Relaxed structures: Pm-3m HoRh(100) on C2/c Bi2Ti4O11(100)

10 cells of HoRh(100) on 2 of Bi2Ti4O11(100), with [012] along [010]; the film is strained by +0.8% and −1.0% in the plane and +0.2% along its normal. The learned potential PET-MAD placed the film on the substrate, for up to three pairs of terminations. DFT then relaxed up to 6 Å on each side of the interface, with the rest of the substrate held and the rest of the film rigid, and the same atoms of each slab alone.

The interface (24 Bi, 40 Ho, 132 O, 40 Rh and 48 Ti atoms), relaxed in r2SCAN+rVV10:
284
Lattice="7.6026 0 0 0 14.9409 0 0 0 50.4" pbc="T T F"
O 0.897 12.089 6.963
O 4.698 12.089 6.963
Bi 2.529 13.514 7.076
Bi 6.33 13.514 7.076
O 0.992 0.028 7.754
O 4.793 0.028 7.754
O 2.89 9.566 8.183
O 6.692 9.566 8.183
Bi 0.699 11.033 8.774
Bi 4.5 11.033 8.774
O 2.816 12.539 8.942
O 6.617 12.539 8.942
O 0.941 7.75 9.364
O 4.742 7.75 9.364
Ti 2.821 8.238 9.444
Ti 6.622 8.238 9.444
Ti 0.943 0.494 9.517
Ti 4.745 0.494 9.517
O 2.855 0.276 9.673
O 6.657 0.276 9.673
O 2.841 6.326 10.269
O 6.643 6.326 10.269
O 0.959 2.046 10.532
O 4.76 2.046 10.532
O 0.952 13.799 10.508
O 4.753 13.799 10.508
Ti 0.947 6.221 10.787
Ti 4.748 6.221 10.787
Ti 2.845 13.602 10.841
Ti 6.646 13.602 10.841
O 2.845 9.29 10.866
O 6.646 9.29 10.866
O 0.912 4.558 11.544
O 4.714 4.558 11.544
O 2.929 11.907 11.569
O 6.731 11.907 11.569
Ti 0.952 2.815 12.144
Ti 4.753 2.815 12.144
O 0.939 7.163 12.283
O 4.741 7.163 12.283
Ti 2.844 10.309 12.401
Ti 6.645 10.309 12.401
O 2.853 14.481 12.402
O 6.654 14.481 12.402
O 2.848 2.563 12.579
O 6.649 2.563 12.579
O 0.956 10.121 12.743
O 4.757 10.121 12.743
O 0.937 1.188 13.582
O 4.739 1.188 13.582
O 2.864 8.659 13.582
O 6.665 8.659 13.582
Ti 2.821 0.916 13.691
Ti 6.622 0.916 13.691
Ti 0.98 8.387 13.691
Ti 4.782 8.387 13.691
Bi 3.107 5.431 14.146
Bi 6.908 5.431 14.146
Bi 0.695 12.902 14.146
Bi 4.496 12.902 14.146
O 0.98 3.974 14.235
O 4.781 3.974 14.235
O 2.821 11.444 14.235
O 6.623 11.444 14.235
O 0.902 6.822 14.916
O 4.704 6.822 14.916
O 2.899 14.292 14.916
O 6.7 14.292 14.916
O 2.803 1.829 15.486
O 6.604 1.829 15.486
O 0.998 9.3 15.486
O 4.8 9.3 15.486
O 2.881 4.677 16.166
O 6.682 4.677 16.166
O 0.921 12.148 16.166
O 4.722 12.148 16.166
Bi 1.206 3.22 16.256
Bi 5.007 3.22 16.256
Bi 2.595 10.691 16.256
Bi 6.397 10.691 16.256
Ti 2.881 0.265 16.711
Ti 6.682 0.265 16.711
Ti 0.92 7.735 16.711
Ti 4.722 7.735 16.711
O 2.838 7.463 16.82
O 6.639 7.463 16.82
O 0.963 14.934 16.82
O 4.765 14.934 16.82
O 0.942 5.995 17.69
O 4.744 5.995 17.69
O 2.859 13.466 17.69
O 6.66 13.466 17.69
O 2.848 1.547 18.069
O 6.65 1.547 18.069
Ti 2.851 5.801 18.054
Ti 6.653 5.801 18.054
O 0.953 9.018 18.069
O 4.754 9.018 18.069
Ti 0.95 13.271 18.054
Ti 4.751 13.271 18.054
O 2.763 4.129 18.845
O 6.564 4.129 18.845
O 1.038 11.599 18.845
O 4.84 11.599 18.845
Ti 2.851 2.457 19.636
Ti 6.653 2.457 19.636
O 2.848 6.71 19.622
O 6.65 6.71 19.622
Ti 0.95 9.927 19.636
Ti 4.751 9.927 19.636
O 0.953 14.181 19.622
O 4.754 14.181 19.622
O 0.942 2.263 20.001
O 4.744 2.263 20.001
O 2.859 9.733 20.001
O 6.66 9.733 20.001
O 2.838 0.794 20.871
O 6.639 0.794 20.871
O 0.963 8.265 20.871
O 4.765 8.265 20.871
Ti 0.92 0.523 20.98
Ti 4.722 0.523 20.98
Ti 2.881 7.993 20.98
Ti 6.682 7.993 20.98
Bi 1.206 5.038 21.435
Bi 5.007 5.038 21.435
Bi 2.595 12.508 21.435
Bi 6.397 12.508 21.435
O 2.881 3.58 21.525
O 6.682 3.58 21.525
O 0.921 11.051 21.525
O 4.722 11.051 21.525
O 2.803 6.428 22.205
O 6.604 6.428 22.205
O 0.998 13.899 22.205
O 4.8 13.899 22.205
O 0.902 1.436 22.775
O 4.704 1.436 22.775
O 2.899 8.906 22.775
O 6.7 8.906 22.775
Bi 3.107 2.826 23.545
Bi 6.908 2.826 23.545
O 0.98 4.284 23.456
O 4.781 4.284 23.456
Bi 0.695 10.297 23.545
Bi 4.496 10.297 23.545
O 2.821 11.754 23.456
O 6.623 11.754 23.456
Ti 2.821 7.341 24
Ti 6.622 7.341 24
Ti 0.98 14.812 24
Ti 4.782 14.812 24
O 0.94 7.066 24.095
O 4.749 7.077 24.139
O 6.659 14.48 24.12
O 2.85 14.535 24.154
O 0.952 13.095 25.047
O 4.748 13.072 24.983
Ti 0.949 5.254 25.108
O 6.672 5.616 25.058
O 2.805 5.71 25.145
O 4.779 1.132 25.339
O 0.83 1.188 25.316
Ti 4.753 5.377 25.373
O 2.864 8.585 25.385
Ti 2.85 12.88 25.376
Ti 6.632 12.895 25.378
O 6.768 8.493 25.504
O 4.475 3.693 25.884
O 0.963 3.75 26.024
O 3 11.171 26.047
O 6.739 11.156 26.037
Ti 2.971 9.549 26.832
Ti 6.756 9.585 26.886
Ti 0.857 1.978 27.012
Ti 4.606 2.011 26.973
O 4.826 6.407 27.044
O 2.863 13.632 27.044
O 6.494 13.651 27.051
O 2.761 1.599 27.222
O 6.566 1.748 27.391
O 4.87 9.439 27.354
O 1.077 9.546 27.398
O 0.805 6.385 27.991
O 0.853 0.297 28.182
Bi 2.605 4.745 28.247
O 4.644 0.485 28.275
O 4.461 3.458 28.313
Bi 6.352 5.039 28.311
O 2.989 8.148 28.314
Ti 2.825 14.833 28.337
Ti 6.542 14.91 28.304
Ti 4.863 7.783 28.393
O 1.087 3.273 28.492
Ti 1.1 8.041 28.578
O 6.758 8.525 28.743
O 3.092 13.794 29.957
O 6.251 14.132 30.048
O 2.857 5.55 30.276
Bi 5.405 2.958 30.37
O 4.72 7.955 30.355
O 1.325 8.382 30.439
Bi 1.254 1.911 30.516
Ho 6.738 8.493 31.115
Ho 4.76 12.846 31.068
Ho 4.805 5.89 31.331
O 7.081 6.286 31.516
Ho 3.351 9.374 31.565
Ho 6.448 0.536 31.845
Ho 1.705 6.617 31.771
Ho 2.129 14.356 31.859
Ho 0.384 11.486 31.954
Ho 0.031 4.056 32.153
Ho 3.346 2.713 32.346
Rh 5.614 10.616 33.109
Rh 2.676 11.999 33.312
Rh 4.186 0.093 33.522
Rh 3.855 7.596 33.515
Rh 0.978 9.257 33.5
Rh 7.293 13.529 33.556
Rh 1.064 1.625 33.662
Rh 5.7 3.034 33.723
Rh 2.372 4.72 33.783
Rh 7.028 6.256 33.767
Ho 4.883 12.773 34.981
Ho 4.787 5.395 35.12
Ho 6.279 8.466 35.053
Ho 3.303 9.88 35.108
Ho 6.397 0.818 35.244
Ho 0.295 11.341 35.239
Ho 1.88 14.296 35.218
Ho 1.726 6.959 35.252
Ho 3.325 2.359 35.378
Ho 0.242 3.88 35.353
Rh 4.072 0.149 36.893
Rh 1.031 1.643 36.893
Rh 5.593 3.137 36.893
Rh 2.552 4.631 36.893
Rh 7.113 6.125 36.893
Rh 4.072 7.619 36.893
Rh 1.031 9.113 36.893
Rh 5.593 10.607 36.893
Rh 2.552 12.101 36.893
Rh 7.113 13.595 36.893
Ho 6.353 0.896 38.583
Ho 3.312 2.39 38.583
Ho 0.271 3.884 38.583
Ho 4.833 5.378 38.583
Ho 1.791 6.872 38.583
Ho 6.353 8.366 38.583
Ho 3.312 9.86 38.583
Ho 0.271 11.354 38.583
Ho 4.833 12.848 38.583
Ho 1.791 14.342 38.583
Rh 4.07 0.146 40.226
Rh 1.029 1.641 40.226
Rh 5.591 3.135 40.226
Rh 2.55 4.629 40.226
Rh 7.112 6.123 40.226
Rh 4.07 7.617 40.226
Rh 1.029 9.111 40.226
Rh 5.591 10.605 40.226
Rh 2.55 12.099 40.226
Rh 7.112 13.593 40.226
Ho 6.35 0.889 42.011
Ho 3.309 2.383 42.011
Ho 0.268 3.877 42.011
Ho 4.83 5.371 42.011
Ho 1.788 6.865 42.011
Ho 6.35 8.359 42.011
Ho 3.309 9.853 42.011
Ho 0.268 11.347 42.011
Ho 4.83 12.841 42.011
Ho 1.788 14.335 42.011
Rh 4.068 0.141 43.347
Rh 1.027 1.635 43.347
Rh 5.589 3.129 43.347
Rh 2.548 4.623 43.347
Rh 7.109 6.117 43.347
Rh 4.068 7.611 43.347
Rh 1.027 9.105 43.347
Rh 5.589 10.6 43.347
Rh 2.548 12.094 43.347
Rh 7.109 13.588 43.347

The strained slab of Pm-3m HoRh(100) alone (40 Ho and 40 Rh atoms), relaxed in r2SCAN+rVV10:
80
Lattice="7.6026 0 0 0 14.9409 0 0 0 25.6" pbc="T T F"
Ho 6.363 0.941 7.166
Ho 3.323 2.438 7.167
Ho 0.281 3.929 7.167
Ho 4.844 5.426 7.167
Ho 1.801 6.918 7.166
Ho 6.364 8.415 7.166
Ho 3.321 9.906 7.166
Ho 0.281 11.403 7.166
Ho 4.842 12.894 7.167
Ho 1.803 14.391 7.166
Rh 4.082 0.196 8.66
Rh 1.041 1.689 8.66
Rh 5.603 3.184 8.66
Rh 2.562 4.678 8.66
Rh 7.124 6.172 8.66
Rh 4.082 7.666 8.66
Rh 1.04 9.16 8.66
Rh 5.602 10.654 8.66
Rh 2.561 12.148 8.66
Rh 7.123 13.642 8.66
Ho 6.362 0.943 10.453
Ho 3.321 2.437 10.453
Ho 0.28 3.931 10.453
Ho 4.842 5.426 10.453
Ho 1.801 6.919 10.453
Ho 6.362 8.414 10.453
Ho 3.321 9.908 10.453
Ho 0.28 11.402 10.453
Ho 4.841 12.896 10.454
Ho 1.801 14.39 10.453
Rh 4.081 0.196 12.115
Rh 1.04 1.69 12.115
Rh 5.601 3.184 12.115
Rh 2.56 4.678 12.115
Rh 7.122 6.173 12.115
Rh 4.081 7.667 12.115
Rh 1.04 9.161 12.115
Rh 5.601 10.655 12.115
Rh 2.56 12.149 12.115
Rh 7.122 13.643 12.115
Ho 6.362 0.943 13.806
Ho 3.321 2.437 13.806
Ho 0.28 3.931 13.806
Ho 4.841 5.426 13.806
Ho 1.8 6.92 13.806
Ho 6.362 8.414 13.806
Ho 3.321 9.908 13.806
Ho 0.28 11.402 13.806
Ho 4.841 12.896 13.806
Ho 1.8 14.39 13.806
Rh 4.079 0.194 15.449
Rh 1.038 1.688 15.449
Rh 5.6 3.182 15.449
Rh 2.559 4.676 15.449
Rh 7.12 6.17 15.449
Rh 4.079 7.665 15.449
Rh 1.038 9.159 15.449
Rh 5.6 10.653 15.449
Rh 2.559 12.147 15.449
Rh 7.12 13.641 15.449
Ho 6.359 0.936 17.234
Ho 3.318 2.43 17.234
Ho 0.277 3.925 17.234
Ho 4.838 5.419 17.234
Ho 1.797 6.913 17.234
Ho 6.359 8.407 17.234
Ho 3.318 9.901 17.234
Ho 0.277 11.395 17.234
Ho 4.838 12.889 17.234
Ho 1.797 14.383 17.234
Rh 4.077 0.189 18.57
Rh 1.036 1.683 18.57
Rh 5.597 3.177 18.57
Rh 2.556 4.671 18.57
Rh 7.118 6.165 18.57
Rh 4.077 7.659 18.57
Rh 1.036 9.153 18.57
Rh 5.597 10.647 18.57
Rh 2.556 12.141 18.57
Rh 7.118 13.636 18.57
